Relaxed surfaces of RbSe (P-62m)

Miller indices refer to the conventional cell with roughly a = 9.4 Å, c = 6.2 Å. A slab's termination, or an adsorbate's site, needn't be the most stable one. Unless it was free, the lattice is the bulk crystal's, which may come from another functional.

A (10-11) slab (36 Rb and 36 Se atoms), relaxed in r2SCAN with the first 30 atoms held:
72
Lattice="11.2432 0 0 3.4882 16.989 0 0 0 30.754" pbc="T T F"
Se 4.163 7.032 12.208
Se 11.528 15.527 12.208
Rb 12.066 7.433 12.901
Rb 8.188 15.927 12.901
Rb 7.968 1.827 13.631
Se 10.18 4.647 13.595
Rb 4.09 10.321 13.631
Se 6.302 13.141 13.595
Rb 1.065 2.09 14.448
Se 4.562 2.083 14.426
Rb 8.431 10.584 14.448
Se 11.928 10.577 14.426
Se 6.302 8.009 15.245
Se 13.668 16.503 15.245
Rb 3.865 5.385 15.377
Rb 11.23 13.879 15.377
Se 11.528 5.262 15.509
Se 7.651 13.757 15.509
Se 5.902 2.694 16.328
Rb 8.188 5.341 16.306
Se 13.268 11.189 16.328
Rb 4.31 13.836 16.306
Rb 11.23 8.448 17.123
Rb 7.353 16.943 17.123
Se 0.285 0.13 17.159
Se 7.651 8.625 17.159
Rb 8.188 0.53 17.853
Rb 4.31 9.025 17.853
Se 2.425 6.239 18.546
Se 9.79 14.734 18.546
Rb 4.01 14.287 8.022
Se 6.894 3.061 8.71
Se 2.93 11.309 8.664
Rb 4.647 0.517 8.897
Rb 11.832 8.755 8.874
Se 1.198 0.357 9.333
Rb 5.088 8.793 9.415
Rb 8.884 0.54 9.545
Se 8.555 9.12 9.453
Se 2.772 6.428 10.316
Se 10.209 14.958 10.254
Rb 11.591 3.736 10.446
Se 4.28 12.105 10.508
Rb 7.829 12.251 10.543
Se 8.138 3.553 10.719
Se 2.35 1.04 11.337
Rb 4.766 3.812 11.261
Rb 12.112 12.267 11.264
Se 9.807 9.64 11.446
Rb 7.814 6.793 11.987
Rb 3.872 15.329 12.232
Rb 7.597 11.89 18.513
Rb 11.445 3.326 18.767
Se 7.997 3.666 19.303
Se 4.266 12.209 19.421
Rb 4.452 3.664 19.498
Rb 11.906 12.179 19.473
Se 2.449 0.957 20.037
Rb 7.334 6.86 20.196
Se 9.759 9.503 20.241
Rb 3.536 15.508 20.352
Se 3.765 6.911 20.451
Se 11.107 15.336 20.492
Rb 7.766 15.447 21.213
Se 9.202 4.245 21.309
Rb 11.69 6.67 21.325
Se 5.551 12.656 21.411
Rb 7.118 1.648 21.888
Rb 3.381 10.036 21.855
Se 3.645 1.582 22.042
Se 11.253 9.972 22.084
Rb 8.37 11.263 22.697

A (11-20) slab (18 Rb and 18 Se atoms), relaxed in r2SCAN with the first 12 atoms held:
36
Lattice="6.2625 0 0 0 16.1733 0 0 0 28.6356" pbc="T T F"
Rb 0 8.087 12.619
Rb 0 2.527 12.911
Rb 0 13.647 12.911
Se 1.929 0 14.37
Se 4.334 0 14.37
Se 1.211 5.391 14.37
Se 5.052 5.391 14.37
Se 1.211 10.782 14.37
Se 5.052 10.782 14.37
Rb 3.131 8.087 15.745
Rb 3.131 2.852 16.017
Rb 3.131 13.321 16.017
Rb 0 0 8.127
Rb 0 5.545 8.384
Rb 0 10.629 8.384
Se 1.216 2.694 9.697
Se 5.047 2.694 9.697
Se 1.926 8.087 9.673
Se 4.336 8.087 9.673
Se 1.216 13.479 9.697
Se 5.047 13.479 9.697
Rb 3.131 0 11.096
Rb 3.131 5.229 11.354
Rb 3.131 10.944 11.354
Rb 0 0 17.285
Rb 0 5.566 17.569
Rb 0 10.607 17.569
Se 1.922 8.087 19.037
Se 4.341 8.087 19.037
Se 1.21 2.694 19.071
Se 5.052 2.694 19.071
Se 1.21 13.479 19.071
Se 5.052 13.479 19.071
Rb 3.131 0 20.185
Rb 3.131 5.234 20.414
Rb 3.131 10.939 20.414

A (21-32) slab (30 Rb and 30 Se atoms), relaxed in r2SCAN with the first 24 atoms held:
60
Lattice="11.2432 0 0 4.2668 19.2296 0 0 0 27.7926" pbc="T T F"
Rb 8.521 9.533 11.749
Rb 5.721 12.956 11.798
Se 9.219 12.969 11.817
Se 6.681 3.68 12.324
Rb 12.624 13.421 12.52
Rb 9.356 16.4 12.481
Se 10.958 7.031 12.552
Rb 8.967 1.128 13.028
Se 12.696 16.965 13.048
Rb 5.033 17.145 13.037
Se 3.592 10.705 13.281
Se 1.064 1.409 13.777
Rb 4.643 1.325 13.936
Rb 1.844 4.748 13.985
Se 5.341 4.761 14.005
Se 7.07 14.701 14.512
Rb 8.746 5.213 14.707
Rb 5.478 8.192 14.668
Se 11.348 18.053 14.739
Se 8.819 8.757 15.235
Rb 12.398 8.936 15.225
Rb 9.356 12.149 15.215
Se 10.958 2.497 15.468
Se 12.696 12.431 15.964
Se 10.212 0.871 7.999
Rb 5.516 17.496 8.539
Se 4.911 14.224 8.785
Rb 8.372 14.187 8.791
Se 8.889 17.709 9.332
Rb 5.647 1.632 9.484
Rb 12.616 17.589 9.499
Se 8.932 1.799 9.804
Se 10.456 11.816 10.108
Rb 9.203 5.088 10.271
Rb 0.974 2.191 10.363
Se 3.727 15.364 10.552
Rb 12.876 9.472 10.706
Se 12.349 5.999 10.853
Se 7.594 18.922 10.981
Rb 4.508 6.202 11.13
Se 4.942 9.558 11.629
Rb 5.094 12.361 15.994
Rb 13.506 15.746 16.074
Se 5.731 15.711 16.245
Se 3.111 6.532 16.714
Rb 5.869 19.177 16.809
Rb 9.08 16.316 16.897
Se 7.485 9.803 16.966
Se 4.863 0.547 17.223
Rb 8.211 1.027 17.372
Rb 5.428 3.896 17.607
Se 11.362 13.672 17.558
Se 8.889 4.299 17.917
Rb 9.67 7.508 18.335
Rb 1.141 4.106 18.379
Se 1.986 7.735 18.474
Se 3.502 1.529 18.96
Rb 5.414 7.693 18.955
Rb 12.557 11.044 18.999
Se 7.677 5.285 19.754

A (10-11) slab (18 Rb and 18 Se atoms), relaxed in r2SCAN with the first 14 atoms held:
36
Lattice="9.3376 0 0 4.6688 10.228 0 0 0 30.0607" pbc="T T F"
Se 4.669 6.707 12.208
Rb 2.918 3.834 12.901
Se 4.669 0.962 13.595
Rb 10.984 8.007 13.631
Rb 7.879 1.837 14.448
Se 9.338 5.015 14.426
Se 4.669 9.059 15.245
Rb 6.044 5.752 15.377
Se 4.669 2.444 15.509
Se 9.338 6.488 16.328
Rb 7.879 9.667 16.306
Rb 1.647 3.497 17.123
Se 9.338 0.313 17.159
Rb 12.255 7.669 17.853
Se 9.39 7.183 8.721
Rb 6.367 8.276 8.711
Rb 10.875 4.083 8.85
Se 9.28 1.082 9.319
Rb 12.258 8.303 9.794
Se 4.653 5.362 10.16
Rb 5.993 1.868 10.49
Se 9.111 8.771 10.537
Se 9.299 2.454 11.306
Rb 7.866 5.682 11.46
Rb 6.329 9.914 12.4
Se 4.659 4.759 18.502
Rb 6.436 1.566 18.941
Se 9.27 8.78 19.267
Rb 7.815 5.564 19.595
Se 9.624 2.651 19.957
Se 4.567 6.251 20.408
Rb 6.055 9.598 20.393
Se 9.313 10.07 21.303
Rb 3.363 3.163 21.383
Rb 10.782 7.086 21.898
Se 9.449 3.854 22.027

A (22-41) slab (30 Rb and 30 Se atoms), relaxed in r2SCAN with the first 23 atoms held:
60
Lattice="15.6226 0 0 7.251 13.838 0 0 0 26.7398" pbc="T T F"
Se 16.882 3.913 11.355
Se 11.301 13.138 11.355
Rb 0.704 0.426 11.973
Se 5.991 0.474 12.201
Rb 13.536 4.855 12.228
Se 3.201 5.087 12.201
Rb 10.583 9.736 12.228
Rb 9.17 5.547 12.325
Se 16.609 10.048 12.452
Rb 11.96 0.737 12.599
Rb 6.204 10.252 12.599
Se 18.537 11.214 13.292
Se 9.071 2.337 13.543
Se 6.28 6.95 13.543
Rb 5.725 3.463 14.161
Se 11.012 3.512 14.389
Rb 18.557 7.893 14.415
Se 8.222 8.124 14.389
Rb 15.604 12.774 14.415
Rb 14.19 8.585 14.512
Se 21.629 13.085 14.639
Rb 16.981 3.775 14.786
Rb 11.225 13.289 14.786
Rb 21.933 13.269 7.981
Se 6.594 3.989 8.177
Rb 11.684 4.124 8.27
Rb 9.076 8.435 8.27
Se 8.534 5.163 8.993
Se 11.737 0.791 9.081
Se 6.149 10.029 9.081
Se 13.691 1.958 9.918
Se 8.089 11.218 9.918
Rb 18.74 11.337 10.01
Rb 8.466 1.982 10.138
Rb 4.118 2.491 10.112
Rb 5.685 6.579 10.138
Se 11.574 7.002 10.184
Rb 16.632 7.098 10.577
Rb 14.006 11.438 10.577
Se 13.483 8.157 11.078
Se 0.686 0.415 15.476
Se 14.084 5.332 15.65
Se 11.26 10.001 15.65
Rb 11 6.655 16.171
Se 15.976 6.531 16.569
Se 13.2 11.12 16.569
Rb 13.383 1.927 16.668
Rb 7.919 10.96 16.668
Se 3.835 2.32 16.806
Rb 19.316 11.686 16.945
Rb 8.985 2.469 16.965
Rb 6.358 6.813 16.965
Se 5.762 3.486 17.664
Se 19.097 8.35 17.705
Se 16.259 13.04 17.705
Rb 15.939 9.643 18.362
Rb 5.843 0.158 18.594
Rb 2.852 5.102 18.594
Se 10.842 0.429 18.692
Se 5.412 9.405 18.692

A (11-22) slab (24 Rb and 24 Se atoms), relaxed in r2SCAN with the first 18 atoms held:
48
Lattice="11.2432 0 0 0 16.1733 0 0 0 26.5415" pbc="T T F"
Se 6.302 5.391 11.38
Se 0.685 8.087 11.386
Rb 8.431 8.087 11.41
Se 6.302 10.782 11.38
Rb 8.188 2.527 11.572
Rb 8.188 13.647 11.572
Rb 0.213 0 13.151
Rb 11.23 5.234 13.302
Rb 11.23 10.939 13.302
Se 7.651 5.391 13.39
Se 2.025 8.087 13.384
Se 7.651 10.782 13.39
Rb 4.553 0 14.01
Se 8.051 0 13.987
Se 2.425 2.696 13.98
Se 2.425 13.478 13.98
Rb 4.31 5.56 14.173
Rb 4.31 10.613 14.173
Rb 7.949 0 8.145
Rb 1.234 0 8.677
Se 10.234 2.516 8.693
Se 10.234 13.657 8.693
Se 4.655 0 8.781
Rb 0 5.507 9.213
Rb 0 10.666 9.213
Se 0.361 2.642 10.688
Se 0.361 13.532 10.688
Se 5.933 0 10.824
Rb 3.951 2.742 10.853
Rb 3.951 13.431 10.853
Rb 4.258 8.087 10.95
Se 9.381 0 15.987
Se 3.771 2.728 15.983
Rb 7.414 2.871 16
Rb 7.414 13.302 16
Se 3.771 13.445 15.983
Se 9.815 5.311 16.222
Se 9.815 10.862 16.222
Se 4.043 8.087 16.418
Rb 0.417 2.499 16.8
Rb 0.489 8.087 16.811
Rb 0.417 13.674 16.8
Rb 7.672 8.087 16.906
Rb 3.019 5.336 18.365
Se 10.769 5.255 18.433
Rb 3.019 10.837 18.365
Se 10.769 10.918 18.433
Se 4.781 8.087 18.714

A (11-21) slab (18 Rb and 18 Se atoms), relaxed in r2SCAN with the first 15 atoms held:
36
Lattice="11.2432 0 0 -0.3893 11.2365 0 0 0 26.7001" pbc="T T F"
Se 8.04 0.564 11.264
Se 0.285 8.055 11.264
Se 4.562 4.723 11.693
Rb 2.277 2.357 12.879
Se 5.902 6.11 13.131
Rb 9.4 6.094 13.114
Rb 5.765 9.605 13.114
Rb 10.088 10.444 13.515
Se 10.18 2.779 13.56
Se 2.425 10.27 13.56
Rb 6.6 2.727 13.732
Rb 2.497 6.69 13.732
Se 4.163 0.429 15.007
Se 0.285 4.175 15.007
Se 8.051 8.334 15.436
Se 1.077 1.115 8.072
Rb 9.677 10.018 9.073
Rb 5.756 2.329 9.427
Rb 2.128 5.833 9.427
Se 2.431 2.517 9.476
Se 10.174 6.687 9.778
Se 6.33 10.4 9.778
Rb 10.381 2.996 10.128
Rb 6.761 6.999 10.083
Rb 2.635 10.478 10.128
Rb 9.634 1.95 16.865
Rb 5.824 6.029 16.862
Rb 1.615 9.696 16.865
Se 9.39 9.72 16.869
Se 6.364 2.58 17.035
Se 2.358 6.45 17.035
Rb 3.066 3.175 17.354
Rb 10.09 6.341 17.598
Rb 5.987 10.304 17.598
Se 7.661 3.867 18.613
Se 3.599 7.79 18.613

A (10-12) slab (24 Rb and 24 Se atoms), relaxed in r2SCAN with the first 22 atoms held:
48
Lattice="9.3376 0 0 0 17.3434 0 0 0 28.8571" pbc="T T F"
Rb 2.918 2.261 11.992
Rb 1.375 10.933 11.992
Se 4.669 5.212 12.147
Se 0 14.14 12.809
Rb 7.879 17.248 12.904
Rb 6.316 8.273 13.021
Se 4.669 11.367 13.113
Se 0 2.958 13.79
Rb 1.647 6.052 13.882
Rb 3.21 14.42 13.999
Se 4.669 0.185 14.094
Se 0 9.113 14.756
Rb 6.044 3.392 14.912
Rb 7.586 12.064 14.912
Se 0 15.014 15.067
Se 4.669 6.599 15.729
Rb 3.21 9.707 15.824
Rb 1.647 0.732 15.941
Se 0 3.826 16.033
Se 4.669 12.76 16.71
Rb 6.316 15.854 16.802
Rb 7.879 6.879 16.919
Se 0.025 0.725 8.089
Rb 1.551 3.76 8.225
Se 0.147 6.87 8.863
Rb 7.071 9.031 8.921
Rb 6.207 1.337 9.236
Se 4.657 4.469 9.834
Rb 3.167 7.499 10.16
Se 9.333 1.688 10.305
Rb 1.551 16.032 10.362
Se 4.729 10.648 10.794
Rb 7.877 4.723 11.13
Se 9.289 7.856 11.067
Rb 6.292 13.692 11.327
Se 4.697 16.711 11.725
Se 9.272 9.974 17.001
Se 4.801 1.578 17.286
Rb 1.264 13.129 17.805
Rb 3.126 4.515 17.987
Se 4.746 7.533 17.952
Se 0.095 16.305 17.952
Rb 6.241 10.71 18.842
Se 4.435 13.507 18.973
Se 3.977 1.682 19.536
Rb 7.295 1.017 19.588
Se 8.554 15.132 19.823
Rb 2.552 16.059 20.208

A (0001) slab (12 Rb and 12 Se atoms), relaxed in r2SCAN with the first 9 atoms held:
24
Lattice="9.3376 0 0 -4.6688 8.0866 0 0 0 27.707" pbc="T T F"
Rb 2.918 0 12.284
Rb -1.459 2.527 12.284
Rb 3.21 5.56 12.284
Se 4.669 2.696 13.494
Se 0 5.391 13.494
Se 0 0 14.213
Rb 6.044 0 15.415
Rb 1.647 2.852 15.415
Rb -3.022 5.234 15.415
Se 0 0 8.042
Rb 6.196 0 9.363
Rb 1.571 2.721 9.363
Rb -3.098 5.366 9.363
Se 0 0 10.457
Se 4.669 2.696 11.025
Se 0 5.391 11.025
Se 0 0 16.613
Se 4.669 2.696 16.986
Se 0 5.391 16.986
Rb 3.028 0 18.59
Rb -1.514 2.622 18.59
Rb 3.155 5.465 18.59
Se 4.669 2.696 19.4
Se 0 5.391 19.4

A (11-22) slab (24 Rb and 24 Se atoms), relaxed in r2SCAN with the first 21 atoms held:
48
Lattice="11.2432 0 0 0 16.1733 0 0 0 27.3241" pbc="T T F"
Se 6.302 5.391 11.38
Se 0.685 8.087 11.386
Rb 8.431 8.087 11.41
Se 6.302 10.782 11.38
Rb 8.188 2.527 11.572
Rb 8.188 13.647 11.572
Rb 0.213 0 13.151
Rb 11.23 5.234 13.302
Rb 11.23 10.939 13.302
Se 7.651 5.391 13.39
Se 2.025 8.087 13.384
Se 7.651 10.782 13.39
Rb 4.553 0 14.01
Se 8.051 0 13.987
Se 2.425 2.696 13.98
Se 2.425 13.478 13.98
Rb 4.31 5.56 14.173
Rb 4.31 10.613 14.173
Rb 7.578 8.087 15.752
Rb 7.353 2.852 15.903
Rb 7.353 13.321 15.903
Rb 8.096 0 8.249
Rb 1.22 0 8.779
Se 4.737 0 8.806
Se 10.348 2.588 8.991
Se 10.348 13.585 8.991
Rb 3.833 2.794 10.615
Rb 3.988 8.087 10.639
Rb 3.833 13.379 10.615
Se 5.867 0 10.931
Se 0.375 2.552 11.019
Se 0.375 13.621 11.019
Se 3.726 2.749 16.048
Se 3.726 13.424 16.048
Se 9.242 0 16.102
Rb 0.6 8.087 16.597
Rb 0.392 2.486 16.662
Se 9.704 5.358 16.677
Se 4.278 8.087 16.697
Se 9.704 10.815 16.677
Rb 0.392 13.687 16.662
Rb 3.281 5.363 18.298
Rb 3.281 10.81 18.298
Se 11.127 5.301 18.634
Se 11.127 10.873 18.634
Se 5.535 8.087 18.872
Rb 8.032 5.811 19.475
Rb 8.032 10.363 19.475
